Relaxed structures from a DFT study of N on O's site next to a vacancy of O in InGaZnO4 (P2/m); Ga and Zn ordered in rows

They can include metastable forms, forms that only their symmetry keeps from distorting, and reference structures, such as a clean host or a free molecule. Many lattices were held, and may come from another functional. Learned potentials proposed many of the starting structures, and made any amorphous part.

A supercell with the defect (12 Ga, 12 In, 1 N, 46 O and 12 Zn atoms, charge -1), relaxed in r2SCAN:
83
Lattice="1.6403 4.7527 -8.5799 1.5974 -6.6892 -8.6074 -9.9304 5.6838 -0.0275" pbc="T T T"
Ga -1.742 0.896 -17.152
O -0.114 -0.065 -16.975
O -4.98 2.833 -16.851
O -1.76 0.854 -15.025
O -6.597 3.891 -14.931
Ga -5.018 2.83 -14.75
Zn -0.021 -0.026 -14.62
O -3.354 -0.069 -12.809
O -5.039 2.803 -12.806
O 1.587 -2.852 -12.688
O -6.675 5.697 -12.721
O -0.027 -0.011 -12.629
O -1.642 2.829 -12.644
In -5.008 0.892 -11.743
In -6.678 3.784 -11.727
In -3.356 3.777 -11.706
In -0.065 -1.933 -11.616
In -1.704 0.919 -11.636
In 1.611 0.933 -11.589
O -6.678 1.863 -10.683
O -3.389 1.859 -10.678
O -0.088 -3.869 -10.649
O -1.748 -0.987 -10.614
O -5.023 4.676 -10.624
O -6.681 7.582 -10.59
O -5.03 -0.973 -10.545
O 1.616 -0.995 -10.482
O -0.037 1.885 -10.472
O -1.703 4.748 -10.526
Ga -6.617 1.832 -8.818
Zn -3.435 1.84 -8.673
Zn -0.037 -3.84 -8.647
Zn -1.729 -0.965 -8.626
Zn -8.308 -0.939 -8.638
Ga -5.032 -0.917 -8.563
Zn -5.006 4.663 -8.629
Ga -1.697 4.742 -8.57
Zn -6.643 7.583 -8.613
Ga 1.604 -1.009 -8.533
Ga -0.046 1.893 -8.528
O -3.44 -1.971 -8.376
O -6.723 3.661 -8.352
O -0.057 3.796 -8.356
O -0.024 -1.901 -8.278
O 1.568 0.889 -8.337
O -8.215 1.016 -8.313
O -3.275 3.785 -8.265
O -4.939 6.618 -8.265
N -5.105 0.951 -8.199
O -1.671 0.985 -8.249
O -0.048 1.893 -6.413
O -8.321 4.642 -6.442
O -1.724 4.738 -6.417
O 0.039 -3.804 -6.317
O -5.034 -1.04 -6.33
O -1.627 -0.941 -6.328
O -4.994 4.683 -6.332
O -6.577 7.606 -6.33
Zn -5.115 0.988 -6.16
O -3.264 1.927 -6.187
Zn -3.342 -1.948 -6.052
Ga -0.02 -1.931 -6.105
Ga -1.67 0.956 -6.129
Ga -8.092 1.111 -6.127
Zn -6.701 3.457 -6.067
Ga -3.324 3.793 -6.116
Zn 0.022 3.874 -6.061
Zn -8.282 6.589 -6.089
Ga -4.972 6.588 -6.145
O -0.028 -1.916 -4.151
O -1.657 0.911 -4.173
O -3.326 3.83 -4.154
O -5.014 0.958 -4.126
O -6.623 3.768 -4.07
O -8.273 6.618 -4.111
In -3.336 1.889 -3.113
In -0.023 1.897 -3.101
In -8.285 4.729 -3.054
In -1.666 -0.964 -3.011
In -6.647 1.869 -3.011
In -4.987 4.736 -3.041
O -0.018 0.008 -2.004
O -4.972 2.827 -1.918

A supercell with the defect (12 Ga, 12 In, 1 N, 46 O and 12 Zn atoms, charge -1), relaxed in HSE06:
83
Lattice="1.6403 4.7527 -8.5799 1.5974 -6.6892 -8.6074 -9.9304 5.6838 -0.0275" pbc="T T T"
O -0.126 -0.073 -16.986
O -4.975 2.832 -16.858
O -1.763 0.852 -15.02
O -6.592 3.881 -14.927
Ga -5.015 2.828 -14.739
Zn -0.027 -0.029 -14.61
O -3.359 -0.065 -12.799
O -5.042 2.802 -12.794
O 1.59 -2.856 -12.67
O -6.683 5.687 -12.714
O -0.029 -0.011 -12.616
O -1.645 2.829 -12.631
In -5.009 0.895 -11.73
In -6.678 3.781 -11.717
In -3.357 3.777 -11.704
In -0.066 -1.934 -11.618
In -1.705 0.92 -11.634
In 1.611 0.933 -11.588
O -0.09 -3.867 -10.657
O -6.678 1.864 -10.671
O -3.387 1.861 -10.686
O -5.028 -0.976 -10.554
O -1.748 -0.988 -10.628
O -5.021 4.683 -10.64
O -6.676 7.579 -10.609
O 1.613 -0.993 -10.488
O -0.035 1.885 -10.48
O -1.7 4.746 -10.534
Ga -6.623 1.831 -8.805
Zn -0.043 -3.838 -8.652
Zn -3.431 1.843 -8.674
Zn -1.729 -0.967 -8.636
Zn -8.309 -0.948 -8.641
Ga -5.035 -0.922 -8.574
Zn -5.004 4.671 -8.64
Ga -1.7 4.738 -8.581
Zn -6.641 7.584 -8.627
Ga -3.344 7.582 -8.559
Ga 1.597 -1.006 -8.542
Ga -0.049 1.889 -8.537
O -3.444 -1.978 -8.387
O -6.73 3.667 -8.36
O -0.069 3.787 -8.364
O -0.021 -1.898 -8.285
O 1.563 0.888 -8.349
O -8.22 1.011 -8.32
O -1.663 0.982 -8.255
O -3.272 3.793 -8.271
O -4.936 6.627 -8.269
N -5.107 0.941 -8.209
O -0.05 1.887 -6.41
O -8.337 4.65 -6.44
O -1.724 4.735 -6.408
O 0.034 -3.795 -6.311
O -5.038 -1.056 -6.325
O -1.621 -0.937 -6.317
O -4.975 4.698 -6.323
O -6.571 7.609 -6.321
Zn -5.087 0.968 -6.166
O -3.244 1.938 -6.192
Ga -0.02 -1.928 -6.094
Ga -1.663 0.957 -6.119
Ga -8.106 1.102 -6.12
Zn -6.707 3.489 -6.064
Ga -3.318 3.797 -6.107
Zn -8.281 6.595 -6.074
Ga -4.968 6.598 -6.134
Zn -3.34 -1.952 -6.042
Zn 0.02 3.865 -6.048
O -1.657 0.915 -4.164
O -0.029 -1.917 -4.144
O -5.005 0.956 -4.121
O -6.624 3.775 -4.062
O -3.327 3.826 -4.147
O -8.274 6.624 -4.092
In -3.336 1.888 -3.107
In -0.023 1.897 -3.088
In -8.286 4.73 -3.053
In -1.667 -0.964 -3.014
In -6.647 1.869 -3.032
In -4.986 4.737 -3.046
O -0.02 0.003 -2.013
O -4.975 2.827 -1.931

A supercell with the defect (12 Ga, 12 In, 1 N, 46 O and 12 Zn atoms, charge -1), relaxed in PBEsol:
83
Lattice="1.6403 4.7527 -8.5799 1.5974 -6.6892 -8.6074 -9.9304 5.6838 -0.0275" pbc="T T T"
Ga -1.742 0.896 -17.158
O -0.112 -0.064 -16.974
O -4.982 2.83 -16.854
O -1.759 0.857 -15.027
O -6.601 3.881 -14.937
Ga -5.016 2.828 -14.749
Zn -0.026 -0.028 -14.62
O -3.354 -0.067 -12.807
O -5.037 2.803 -12.804
O 1.59 -2.854 -12.688
O -6.672 5.697 -12.729
O -0.026 -0.012 -12.632
O -1.645 2.829 -12.645
In -5.008 0.892 -11.739
In -6.677 3.784 -11.726
In -3.356 3.778 -11.703
In -0.064 -1.933 -11.615
In -1.705 0.919 -11.635
In 1.612 0.933 -11.591
O -6.676 1.865 -10.676
O -3.389 1.86 -10.672
O -0.088 -3.87 -10.645
O -1.746 -0.987 -10.613
O -5.022 4.679 -10.623
O -6.678 7.581 -10.592
O -5.029 -0.972 -10.543
O 1.618 -0.994 -10.483
O -0.037 1.883 -10.474
O -1.705 4.749 -10.529
Ga -6.617 1.835 -8.81
Zn -3.439 1.839 -8.672
Zn -0.039 -3.838 -8.648
Zn -1.727 -0.964 -8.628
Zn -8.307 -0.943 -8.636
Ga -5.031 -0.917 -8.557
Zn -5.002 4.666 -8.632
Ga -1.697 4.741 -8.572
Zn -6.641 7.583 -8.617
Ga 1.602 -1.007 -8.534
Ga -0.047 1.892 -8.53
O -3.434 -1.97 -8.377
O -0.057 3.796 -8.356
O -0.026 -1.901 -8.277
O 1.572 0.891 -8.336
O -8.216 1.015 -8.303
O -6.719 3.663 -8.338
O -3.276 3.782 -8.264
O -4.94 6.619 -8.266
N -5.105 0.953 -8.189
O -1.676 0.984 -8.249
O -0.046 1.892 -6.415
O -8.322 4.644 -6.442
O -1.72 4.738 -6.418
O 0.031 -3.804 -6.321
O -5.032 -1.043 -6.34
O -1.631 -0.943 -6.33
O -4.99 4.686 -6.336
O -6.58 7.603 -6.333
Zn -5.11 0.987 -6.16
O -3.263 1.927 -6.184
Ga -0.021 -1.931 -6.102
Ga -1.669 0.955 -6.127
Ga -8.102 1.104 -6.134
Zn -6.697 3.473 -6.073
Ga -3.322 3.793 -6.116
Zn 0.02 3.868 -6.059
Zn -8.283 6.59 -6.086
Ga -4.971 6.592 -6.143
Zn -3.342 -1.95 -6.049
O -1.657 0.911 -4.171
O -3.325 3.831 -4.153
O -0.028 -1.916 -4.149
O -5.017 0.957 -4.137
O -6.624 3.768 -4.079
O -8.273 6.62 -4.11
In -3.336 1.889 -3.117
In -0.023 1.897 -3.096
In -8.285 4.73 -3.053
In -1.666 -0.964 -3.009
In -6.646 1.87 -3.019
In -4.987 4.738 -3.041
O -0.017 0.009 -1.999
O -4.972 2.826 -1.924

A supercell with the defect (12 Ga, 12 In, 1 N, 46 O and 12 Zn atoms, charge -1), relaxed in RPBE:
83
Lattice="1.6403 4.7527 -8.5799 1.5974 -6.6892 -8.6074 -9.9304 5.6838 -0.0275" pbc="T T T"
Ga -1.742 0.896 -17.151
O -0.108 -0.062 -16.969
O -4.978 2.83 -16.859
O -1.762 0.855 -15.018
O -6.594 3.895 -14.927
Ga -5.012 2.831 -14.752
Zn -0.015 -0.025 -14.624
O -3.349 -0.071 -12.809
O -5.036 2.801 -12.809
O 1.583 -2.849 -12.696
O -6.664 5.708 -12.734
O -0.024 -0.012 -12.636
O -1.639 2.831 -12.65
In -5.007 0.89 -11.747
In -6.677 3.788 -11.742
In -3.356 3.78 -11.715
In -0.064 -1.932 -11.607
In -1.704 0.92 -11.638
In 1.613 0.934 -11.595
O -6.682 1.864 -10.693
O -3.391 1.862 -10.676
O -0.087 -3.875 -10.643
O -1.749 -0.984 -10.606
O -5.026 4.67 -10.622
O -6.684 7.584 -10.583
O -5.03 -0.97 -10.542
O 1.625 -0.993 -10.486
O -0.039 1.88 -10.47
O -1.711 4.751 -10.527
Ga -6.612 1.833 -8.831
Zn -3.445 1.836 -8.677
Zn -0.034 -3.841 -8.646
Zn -1.73 -0.962 -8.621
Zn -8.304 -0.936 -8.636
Ga -5.032 -0.907 -8.558
Zn -5.006 4.655 -8.632
Ga -1.698 4.742 -8.572
Zn -6.642 7.579 -8.608
Ga 1.609 -1.014 -8.536
Ga -0.048 1.892 -8.527
O -3.44 -1.967 -8.372
O -0.05 3.799 -8.363
O -0.024 -1.9 -8.287
O 1.57 0.885 -8.334
O -8.207 1.021 -8.302
O -1.681 0.992 -8.252
O -6.718 3.657 -8.348
O -3.274 3.778 -8.268
O -4.939 6.61 -8.274
N -5.109 0.957 -8.201
O -0.05 1.893 -6.404
O -8.301 4.624 -6.431
O -1.723 4.736 -6.416
O 0.051 -3.807 -6.315
O -5.037 -1.014 -6.322
O -1.627 -0.944 -6.332
O -5.007 4.67 -6.328
O -6.578 7.602 -6.328
Zn -5.181 1.027 -6.163
O -3.29 1.918 -6.173
Zn -3.346 -1.942 -6.056
Ga -0.015 -1.932 -6.1
Ga -1.682 0.957 -6.129
Ga -8.065 1.118 -6.138
Zn -6.685 3.412 -6.073
Ga -3.326 3.788 -6.117
Zn 0.028 3.876 -6.068
Zn -8.283 6.577 -6.094
Ga -4.973 6.579 -6.143
O -1.661 0.905 -4.174
O -3.322 3.837 -4.153
O -0.031 -1.913 -4.147
O -5.027 0.964 -4.133
O -6.622 3.765 -4.078
O -8.274 6.616 -4.119
In -3.339 1.89 -3.124
In -0.026 1.897 -3.111
In -8.284 4.729 -3.056
In -1.667 -0.963 -2.999
In -6.647 1.871 -2.997
In -4.987 4.736 -3.04
O -0.015 0.014 -1.996
O -4.967 2.829 -1.915
